Relaxed surfaces of Sb2Te4CuLi (R3m)

Miller indices refer to the conventional cell with roughly a = 4.3 Å, c = 42.1 Å. A slab's termination, or an adsorbate's site, needn't be the most stable one. Unless it was free, the lattice is the bulk crystal's, which may come from another functional.

A (0001) slab (1 Cu, 1 Li, 2 Sb and 4 Te atoms), relaxed in r2SCAN with the first 4 atoms held:
8
Lattice="4.3309 0 0 -2.1655 3.7507 0 0 0 26.2836" pbc="T T F"
Sb 2.165 1.25 10.401
Te 0 0 12.091
Cu 0 0 14.65
Te 0 2.5 15.467
Li 0 0 7.501
Te 0 2.5 8.33
Sb 2.165 1.25 17.55
Te 0 0 19.175

A (1 0 -1 10) slab (4 Cu, 4 Li, 8 Sb and 16 Te atoms), relaxed in r2SCAN with the first 10 atoms held:
32
Lattice="4.3309 0 0 0 18.9225 0 0 0 25.0784" pbc="T T F"
Te 2.165 7.036 10.508
Te 0 3.676 11.8
Sb 2.165 1.581 11.978
Li 2.165 16.404 12.256
Te 0 18.237 12.308
Te 0 13.926 12.771
Cu 2.165 8.075 12.925
Sb 2.165 11.83 12.951
Te 0 9.514 13.323
Te 2.165 6.154 14.615
Te 0 8.995 7.219
Te 0 4.556 7.476
Sb 2.165 6.968 7.56
Cu 2.165 3.831 8.657
Te 2.165 1.25 9.089
Te 2.165 15.77 9.524
Sb 0 18.012 9.461
Li 0 14.025 9.601
Cu 0 5.37 9.879
Te 2.165 11.546 9.889
Sb 0 9.454 10.109
Sb 0 3.981 15.055
Te 2.165 16.452 15.24
Te 2.165 1.677 15.251
Li 0 18.682 15.268
Sb 0 14.424 15.57
Cu 0 10.634 15.69
Te 2.165 12.074 15.966
Sb 2.165 6.93 17.396
Te 0 8.868 17.494
Li 2.165 2.869 17.716
Te 0 4.406 17.944

A (10-14) slab (3 Cu, 3 Li, 6 Sb and 12 Te atoms), relaxed in r2SCAN with the first 10 atoms held:
24
Lattice="4.3309 0 0 0 15.0586 0 0 0 24.4449" pbc="T T F"
Te 0 7.423 10.229
Li 2.165 9.914 10.678
Te 0 11.594 11.412
Cu 0 3.184 11.722
Sb 2.165 13.82 11.953
Te 0 0.77 12.572
Te 2.165 4.37 12.63
Sb 0 6.657 13.15
Te 2.165 8.669 13.767
Li 0 11.159 14.216
Li 0 8.819 7.852
Te 2.165 10.337 7.854
Sb 0 12.473 8.617
Te 2.165 14.541 8.805
Te 0 3.136 9.103
Cu 2.165 1.881 9.58
Sb 2.165 5.348 9.857
Te 2.165 12.91 14.671
Sb 0 0.261 15.392
Cu 2.165 4.497 15.363
Te 0 5.744 15.92
Te 2.165 2.099 16.103
Sb 2.165 8.332 16.597
Te 0 10.211 16.953
